Relaxed structures from a DFT study of Ga on Ge's site at the Lomer edge dislocation in Ge (Fd-3m)

They can include metastable forms and reference structures, such as a clean host or a free molecule. Learned potentials proposed many of the starting structures, and made any amorphous part.

The defect in the dipole's cell (GaGe559, charge +1), relaxed in r2SCAN:
560
Lattice="19.962 -20.1924 -2.0262 19.9653 20.1924 1.9898 0 0 16.0607" pbc="T T T"
Ge 30.611 -4.759 -0.052
Ge 33.408 -0.555 -0.053
Ge 20.052 -18.037 -0.02
Ge 22.156 -16.592 -0.023
Ge 18.177 -16.547 -0.02
Ge 20.502 -12.27 -0.022
Ge 24.509 -12.27 -0.026
Ge 16.601 -12.208 -0.018
Ge 12.664 -12.084 -0.015
Ge 10.648 -10.765 -0.009
Ge 14.674 -10.765 -0.016
Ge 18.574 -10.79 -0.02
Ge 22.509 -10.817 -0.025
Ge 26.574 -10.842 -0.028
Ge 8.64 -6.778 -0.006
Ge 12.639 -6.777 -0.012
Ge 16.523 -6.61 -0.017
Ge 20.404 -6.485 -0.024
Ge 24.442 -6.441 -0.028
Ge 28.579 -6.297 -0.017
Ge 32.645 -6.299 -0.02
Ge 10.641 -5.484 -0.008
Ge 6.772 -5.273 -0.006
Ge 14.511 -5.271 -0.011
Ge 18.363 -5.054 -0.02
Ge 22.347 -5.027 -0.025
Ge 26.415 -4.945 -0.036
Ge 34.808 -4.948 -0.041
Ge 9.392 -1.319 -0.009
Ge 11.885 -1.32 -0.006
Ge 5.634 -0.827 -0.003
Ge 15.644 -0.826 -0.016
Ge 1.605 -0.748 -0.001
Ge 19.682 -0.746 -0.02
Ge 23.731 -0.687 -0.026
Ge 37.494 -0.689 -0.039
Ge 27.823 -0.555 -0.047
Ge 19.682 -19.444 1.988
Ge 22.341 -15.159 1.985
Ge 18.366 -15.131 1.987
Ge 20.403 -13.697 1.985
Ge 24.429 -13.737 1.982
Ge 16.529 -13.579 1.99
Ge 10.642 -9.428 1.997
Ge 14.669 -9.425 1.99
Ge 18.573 -9.396 1.988
Ge 22.512 -9.364 1.982
Ge 26.577 -9.343 1.984
Ge 30.61 -9.331 1.98
Ge 8.626 -8.11 2.002
Ge 12.662 -8.108 1.996
Ge 16.6 -7.98 1.991
Ge 20.501 -7.913 1.984
Ge 24.511 -7.912 1.979
Ge 28.582 -7.825 1.978
Ge 10.639 -4.182 1.999
Ge 6.862 -3.911 2.002
Ge 14.415 -3.91 1.995
Ge 18.169 -3.638 1.985
Ge 22.161 -3.592 1.981
Ge 26.282 -3.487 1.975
Ge 34.945 -3.491 1.971
Ge 30.616 -3.258 1.972
Ge 8.865 -2.608 1.998
Ge 12.413 -2.608 2.002
Ge 5.186 -2.224 2.004
Ge 16.095 -2.221 1.993
Ge 20.054 -2.152 1.989
Ge 24.083 -2.105 1.983
Ge 37.142 -2.107 1.969
Ge 28.254 -1.961 1.971
Ge 32.975 -1.962 1.965
Ge 8.274 1.967 2.002
Ge 13.008 1.966 1.996
Ge 4.108 2.109 2.005
Ge 17.178 2.107 1.993
Ge 21.203 2.153 1.988
Ge 25.158 2.222 1.984
Ge 36.072 2.225 1.971
Ge 28.844 2.605 1.97
Ge 32.389 2.605 1.974
Ge 10.639 3.239 1.998
Ge 6.304 3.494 2.001
Ge 14.98 3.491 1.997
Ge 19.098 3.595 1.995
Ge 23.088 3.64 1.993
Ge 26.842 3.909 1.982
Ge 34.392 3.909 1.975
Ge 30.617 4.181 1.978
Ge 8.624 7.83 1.999
Ge 12.668 7.828 1.997
Ge 16.745 7.918 1.995
Ge 20.754 7.916 1.992
Ge 24.655 7.98 1.986
Ge 28.592 8.107 1.981
Ge 10.646 9.341 1.996
Ge 14.679 9.346 1.995
Ge 18.745 9.369 1.994
Ge 22.682 9.396 1.989
Ge 26.586 9.424 1.987
Ge 24.726 13.579 1.987
Ge 16.818 13.746 1.993
Ge 20.85 13.7 1.992
Ge 22.89 15.132 1.989
Ge 18.911 15.16 1.99
Ge 20.051 -18.037 3.996
Ge 22.155 -16.592 3.992
Ge 18.175 -16.548 3.994
Ge 20.502 -12.27 3.993
Ge 24.507 -12.273 3.991
Ge 16.601 -12.208 3.998
Ge 12.664 -12.084 4.001
Ge 10.648 -10.765 4.006
Ge 14.673 -10.766 3.999
Ge 18.573 -10.79 3.996
Ge 22.509 -10.817 3.99
Ge 26.571 -10.847 3.99
Ge 8.639 -6.778 4.009
Ge 12.639 -6.777 4.003
Ge 16.523 -6.61 3.998
Ge 20.403 -6.486 3.991
Ge 24.438 -6.446 3.988
Ge 28.565 -6.304 3.986
Ge 32.659 -6.307 3.983
Ge 10.64 -5.484 4.007
Ge 6.772 -5.273 4.009
Ge 14.511 -5.271 4.004
Ge 18.364 -5.054 3.995
Ge 22.346 -5.026 3.99
Ge 34.813 -4.952 3.98
Ge 26.409 -4.948 3.986
Ge 30.612 -4.766 3.987
Ge 9.392 -1.319 4.006
Ge 11.885 -1.32 4.009
Ge 5.633 -0.827 4.012
Ge 15.644 -0.826 3.999
Ge 1.603 -0.749 4.013
Ge 19.683 -0.746 3.995
Ge 23.733 -0.689 3.99
Ge 37.492 -0.691 3.978
Ge 27.84 -0.552 3.983
Ge 33.391 -0.553 3.977
Ge 13.418 0.55 4.004
Ge 7.862 0.55 4.009
Ge 3.759 0.691 4.012
Ge 17.526 0.69 4.001
Ge 21.577 0.747 3.998
Ge 25.615 0.827 3.993
Ge 35.618 0.828 3.979
Ge 29.37 1.321 3.982
Ge 31.864 1.32 3.985
Ge 10.643 4.775 4.006
Ge 6.439 4.957 4.008
Ge 14.849 4.954 4.004
Ge 18.912 5.029 4.001
Ge 22.891 5.055 3.998
Ge 26.744 5.27 3.988
Ge 34.483 5.272 3.982
Ge 30.615 5.483 3.984
Ge 8.593 6.31 4.006
Ge 12.693 6.308 4.004
Ge 16.822 6.449 4.003
Ge 20.854 6.489 4.002
Ge 24.733 6.609 3.995
Ge 28.616 6.776 3.99
Ge 32.616 6.777 3.983
Ge 14.681 10.845 4.007
Ge 18.745 10.822 4.001
Ge 22.681 10.791 3.996
Ge 26.582 10.765 3.994
Ge 24.654 12.207 3.994
Ge 16.746 12.275 4
Ge 20.754 12.272 3.998
Ge 12.676 12.366 4
Ge 23.078 16.549 3.997
Ge 19.095 16.594 3.998
Ge 21.201 18.037 3.995
Ge 19.682 -19.444 6.003
Ge 22.34 -15.16 6.001
Ge 18.366 -15.131 6.002
Ge 20.403 -13.697 6
Ge 24.427 -13.74 5.998
Ge 16.529 -13.579 6.005
Ge 10.642 -9.428 6.012
Ge 14.669 -9.425 6.006
Ge 18.573 -9.396 6.003
Ge 22.511 -9.365 5.997
Ge 26.577 -9.341 5.996
Ge 30.61 -9.333 5.994
Ge 8.626 -8.11 6.017
Ge 12.662 -8.108 6.012
Ge 16.6 -7.98 6.007
Ge 20.501 -7.913 6
Ge 24.51 -7.913 5.997
Ge 28.586 -7.821 5.995
Ge 10.639 -4.182 6.014
Ge 6.862 -3.911 6.017
Ge 14.415 -3.91 6.011
Ge 18.169 -3.638 6.001
Ge 22.161 -3.593 5.997
Ge 26.28 -3.488 5.995
Ge 34.947 -3.493 5.991
Ge 30.616 -3.241 5.994
Ge 8.865 -2.608 6.013
Ge 12.413 -2.608 6.017
Ge 5.185 -2.224 6.019
Ge 16.095 -2.221 6.008
Ge 20.054 -2.152 6.005
Ge 24.082 -2.104 6
Ge 37.143 -2.107 5.987
Ge 28.251 -1.962 5.997
Ge 32.978 -1.963 5.99
Ge 8.274 1.967 6.017
Ge 13.008 1.966 6.011
Ge 4.107 2.109 6.02
Ge 17.178 2.107 6.008
Ge 21.204 2.152 6.003
Ge 25.162 2.22 6
Ge 36.068 2.223 5.987
Ge 28.843 2.607 5.99
Ge 32.39 2.607 5.994
Ge 10.639 3.238 6.013
Ge 6.303 3.494 6.016
Ge 14.98 3.49 6.012
Ge 19.099 3.594 6.01
Ge 23.089 3.639 6.007
Ge 26.842 3.91 5.998
Ge 34.392 3.912 5.99
Ge 30.617 4.182 5.994
Ge 8.623 7.828 6.015
Ge 12.669 7.826 6.013
Ge 16.748 7.915 6.012
Ge 20.754 7.916 6.008
Ge 24.655 7.98 6.001
Ge 28.593 8.107 5.997
Ge 10.646 9.338 6.012
Ge 14.682 9.341 6.012
Ge 18.746 9.368 6.009
Ge 22.683 9.396 6.004
Ge 26.586 9.424 6.002
Ge 24.725 13.578 6.002
Ge 16.822 13.741 6.009
Ge 20.851 13.699 6.007
Ge 22.889 15.132 6.004
Ge 18.911 15.16 6.005
Ge 20.052 -18.037 8.012
Ge 22.155 -16.593 8.008
Ge 18.176 -16.547 8.008
Ge 20.501 -12.27 8.009
Ge 24.507 -12.273 8.004
Ge 16.601 -12.208 8.013
Ge 12.664 -12.084 8.016
Ge 10.648 -10.765 8.021
Ge 14.673 -10.766 8.014
Ge 18.573 -10.79 8.011
Ge 22.508 -10.817 8.006
Ge 26.571 -10.847 8.003
Ge 8.639 -6.778 8.024
Ge 12.639 -6.777 8.018
Ge 16.523 -6.61 8.013
Ge 20.403 -6.486 8.006
Ge 24.438 -6.446 8.004
Ge 28.565 -6.304 8.005
Ge 32.659 -6.307 8.003
Ge 10.64 -5.484 8.022
Ge 6.772 -5.273 8.024
Ge 14.511 -5.271 8.019
Ge 18.363 -5.054 8.011
Ge 22.346 -5.027 8.007
Ge 34.813 -4.952 8.002
Ge 26.409 -4.948 8.006
Ge 30.612 -4.766 8.001
Ge 9.392 -1.319 8.021
Ge 11.885 -1.32 8.024
Ge 5.633 -0.827 8.027
Ge 15.644 -0.826 8.015
Ge 1.603 -0.749 8.029
Ge 19.683 -0.746 8.011
Ge 23.732 -0.689 8.008
Ge 37.492 -0.691 7.996
Ge 27.84 -0.553 8.01
Ge 33.391 -0.553 8.003
Ge 7.861 0.55 8.025
Ge 13.417 0.55 8.019
Ge 3.758 0.691 8.028
Ge 17.526 0.69 8.017
Ge 21.576 0.747 8.013
Ge 25.615 0.827 8.01
Ge 35.618 0.828 7.995
Ge 29.37 1.321 8
Ge 31.864 1.32 8.003
Ge 10.643 4.774 8.021
Ge 6.438 4.956 8.024
Ge 14.85 4.953 8.019
Ge 18.913 5.027 8.016
Ge 22.891 5.056 8.013
Ge 26.744 5.269 8.005
Ge 34.483 5.272 7.999
Ge 30.614 5.482 8.001
Ge 8.594 6.308 8.022
Ge 12.693 6.306 8.02
Ge 16.824 6.447 8.019
Ge 20.854 6.489 8.016
Ge 24.733 6.609 8.01
Ge 28.616 6.776 8.006
Ge 32.615 6.777 7.999
Ge 14.68 10.847 8.019
Ge 18.746 10.82 8.017
Ge 22.681 10.791 8.012
Ge 26.582 10.764 8.009
Ge 24.654 12.207 8.01
Ge 16.747 12.274 8.017
Ge 20.754 12.272 8.014
Ge 12.671 12.37 8.019
Ge 23.077 16.548 8.013
Ge 19.095 16.593 8.015
Ge 21.2 18.037 8.011
Ge 19.683 -19.445 10.019
Ge 22.341 -15.159 10.016
Ge 18.366 -15.131 10.018
Ge 20.402 -13.697 10.016
Ge 24.429 -13.738 10.013
Ge 16.529 -13.579 10.021
Ge 10.642 -9.428 10.027
Ge 14.669 -9.425 10.021
Ge 18.573 -9.396 10.018
Ge 22.512 -9.364 10.013
Ge 26.577 -9.343 10.009
Ge 30.61 -9.331 10.009
Ge 8.626 -8.11 10.033
Ge 12.662 -8.108 10.027
Ge 16.6 -7.98 10.022
Ge 20.501 -7.914 10.015
Ge 24.511 -7.912 10.014
Ge 28.582 -7.825 10.013
Ge 10.639 -4.182 10.029
Ge 6.862 -3.911 10.032
Ge 14.415 -3.91 10.026
Ge 18.169 -3.638 10.016
Ge 22.161 -3.592 10.014
Ge 26.282 -3.487 10.015
Ge 34.945 -3.491 10.012
Ge 30.616 -3.258 10.016
Ge 8.865 -2.608 10.029
Ge 12.413 -2.608 10.032
Ge 5.186 -2.224 10.035
Ge 16.095 -2.221 10.024
Ge 20.054 -2.152 10.02
Ge 24.083 -2.105 10.018
Ge 37.142 -2.107 10.004
Ge 28.254 -1.961 10.023
Ge 32.975 -1.962 10.016
Ge 8.274 1.966 10.032
Ge 13.008 1.966 10.027
Ge 4.108 2.109 10.035
Ge 17.178 2.107 10.023
Ge 21.203 2.152 10.02
Ge 25.158 2.222 10.016
Ge 36.072 2.225 10.003
Ge 28.844 2.605 10.01
Ge 32.389 2.605 10.014
Ge 10.639 3.238 10.029
Ge 6.303 3.494 10.031
Ge 14.98 3.49 10.028
Ge 19.099 3.594 10.026
Ge 23.087 3.64 10.021
Ge 26.842 3.908 10.013
Ge 34.392 3.909 10.006
Ge 30.617 4.18 10.01
Ge 8.623 7.828 10.029
Ge 12.669 7.826 10.027
Ge 16.747 7.915 10.025
Ge 20.754 7.916 10.023
Ge 24.655 7.979 10.017
Ge 28.592 8.107 10.012
Ge 10.646 9.338 10.029
Ge 14.682 9.341 10.025
Ge 18.746 9.368 10.025
Ge 22.683 9.396 10.019
Ge 26.586 9.424 10.017
Ge 24.725 13.578 10.017
Ge 16.822 13.741 10.026
Ge 20.851 13.699 10.022
Ge 22.889 15.132 10.02
Ge 18.911 15.16 10.023
Ge 20.052 -18.036 12.026
Ge 22.155 -16.592 12.023
Ge 18.174 -16.549 12.025
Ge 20.502 -12.27 12.024
Ge 24.509 -12.27 12.021
Ge 16.601 -12.208 12.028
Ge 12.664 -12.084 12.031
Ge 10.648 -10.766 12.036
Ge 14.674 -10.766 12.029
Ge 18.574 -10.79 12.026
Ge 22.508 -10.817 12.021
Ge 26.574 -10.843 12.02
Ge 8.64 -6.778 12.039
Ge 12.639 -6.777 12.033
Ge 16.523 -6.61 12.028
Ge 20.404 -6.485 12.021
Ge 24.442 -6.441 12.02
Ge 28.579 -6.297 12.008
Ge 32.645 -6.299 12.006
Ge 10.64 -5.484 12.037
Ge 6.772 -5.273 12.04
Ge 14.511 -5.271 12.035
Ge 18.363 -5.054 12.026
Ge 22.347 -5.027 12.023
Ge 26.415 -4.945 12.028
Ge 34.808 -4.948 12.023
Ge 30.611 -4.759 12.04
Ge 9.392 -1.319 12.037
Ge 11.885 -1.32 12.039
Ge 5.634 -0.827 12.042
Ge 15.644 -0.826 12.03
Ge 1.605 -0.748 12.044
Ge 19.681 -0.746 12.026
Ge 23.731 -0.687 12.024
Ge 37.494 -0.689 12.012
Ge 27.823 -0.555 12.04
Ge 33.408 -0.555 12.033
Ge 13.417 0.55 12.035
Ge 7.862 0.55 12.04
Ge 3.76 0.691 12.043
Ge 17.526 0.69 12.032
Ge 21.575 0.746 12.028
Ge 25.614 0.829 12.02
Ge 35.619 0.83 12.007
Ge 29.368 1.309 12.015
Ge 31.866 1.309 12.018
Ge 10.643 4.775 12.037
Ge 6.439 4.957 12.039
Ge 14.849 4.954 12.035
Ge 18.911 5.029 12.032
Ge 22.891 5.055 12.029
Ge 26.744 5.268 12.02
Ge 34.483 5.271 12.014
Ge 30.614 5.483 12.016
Ge 8.593 6.31 12.038
Ge 12.693 6.308 12.036
Ge 16.822 6.449 12.035
Ge 20.854 6.488 12.032
Ge 24.733 6.609 12.025
Ge 28.615 6.776 12.021
Ge 32.616 6.777 12.014
Ge 14.681 10.845 12.031
Ge 18.745 10.822 12.033
Ge 22.681 10.791 12.027
Ge 26.582 10.764 12.024
Ge 24.654 12.207 12.025
Ge 16.746 12.275 12.035
Ge 20.754 12.272 12.029
Ge 12.676 12.366 12.038
Ge 23.078 16.549 12.028
Ge 19.095 16.594 12.031
Ge 21.2 18.037 12.026
Ge 19.683 -19.444 14.033
Ge 22.342 -15.159 14.031
Ge 18.366 -15.131 14.032
Ge 20.402 -13.697 14.031
Ge 24.429 -13.737 14.028
Ge 16.529 -13.579 14.035
Ge 10.642 -9.428 14.043
Ge 14.669 -9.425 14.036
Ge 18.574 -9.395 14.033
Ge 22.513 -9.363 14.028
Ge 26.583 -9.335 14.027
Ge 30.61 -9.325 14.025
Ge 8.626 -8.11 14.048
Ge 12.662 -8.108 14.042
Ge 16.6 -7.98 14.037
Ge 20.501 -7.913 14.03
Ge 24.511 -7.911 14.027
Ge 28.589 -7.81 14.026
Ge 10.64 -4.182 14.044
Ge 6.863 -3.911 14.047
Ge 14.415 -3.91 14.041
Ge 18.168 -3.637 14.031
Ge 22.157 -3.59 14.028
Ge 26.288 -3.461 14.025
Ge 34.939 -3.464 14.021
Ga 30.617 -3.229 14.025
Ge 8.866 -2.608 14.044
Ge 12.413 -2.608 14.048
Ge 5.187 -2.224 14.05
Ge 16.095 -2.221 14.039
Ge 20.052 -2.152 14.035
Ge 24.08 -2.109 14.031
Ge 37.145 -2.112 14.017
Ge 28.283 -1.973 14.027
Ge 32.947 -1.973 14.021
Ge 8.274 1.967 14.047
Ge 13.008 1.966 14.042
Ge 17.178 2.107 14.038
Ge 21.204 2.153 14.034
Ge 25.159 2.219 14.03
Ge 36.07 2.223 14.018
Ge 28.845 2.604 14.021
Ge 32.388 2.605 14.025
Ge 10.64 3.239 14.044
Ge 6.304 3.494 14.047
Ge 14.98 3.491 14.043
Ge 19.099 3.594 14.041
Ge 23.09 3.638 14.038
Ge 26.843 3.906 14.028
Ge 34.391 3.908 14.021
Ge 30.617 4.181 14.024
Ge 8.624 7.83 14.045
Ge 12.668 7.828 14.043
Ge 16.745 7.918 14.042
Ge 20.754 7.916 14.038
Ge 24.655 7.979 14.032
Ge 28.592 8.107 14.027
Ge 10.645 9.341 14.045
Ge 14.679 9.346 14.043
Ge 18.745 9.369 14.04
Ge 22.682 9.396 14.035
Ge 26.586 9.424 14.032
Ge 24.726 13.579 14.032
Ge 16.818 13.746 14.042
Ge 20.85 13.7 14.037
Ge 22.89 15.132 14.035
Ge 18.911 15.16 14.038
Ge 4.108 2.109 14.05
Ge 13.417 0.55 16.05
Ge 17.526 0.69 16.047
Ge 21.575 0.746 16.043
Ge 25.614 0.829 16.043
Ge 35.618 0.83 16.029
Ge 29.368 1.31 16.028
Ge 31.866 1.31 16.03
Ge 14.849 4.954 16.05
Ge 18.911 5.029 16.047
Ge 22.891 5.055 16.043
Ge 26.744 5.268 16.033
Ge 34.483 5.271 16.028
Ge 30.614 5.483 16.03
Ge 16.822 6.45 16.049
Ge 20.854 6.488 16.047
Ge 24.733 6.609 16.04
Ge 28.615 6.776 16.036
Ge 32.616 6.777 16.029
Ge 18.744 10.822 16.047
Ge 22.681 10.791 16.042
Ge 26.581 10.765 16.039
Ge 14.675 10.854 16.049
Ge 24.654 12.208 16.04
Ge 16.745 12.276 16.048
Ge 20.753 12.272 16.044
Ge 12.669 12.381 16.05
Ge 23.08 16.549 16.043
Ge 19.099 16.597 16.045
Ge 21.204 18.036 16.041
Ge 7.862 0.551 16.055
Ge 3.76 0.691 16.058
Ge 10.643 4.776 16.052
Ge 6.439 4.957 16.054
Ge 8.593 6.311 16.052
Ge 12.693 6.309 16.05
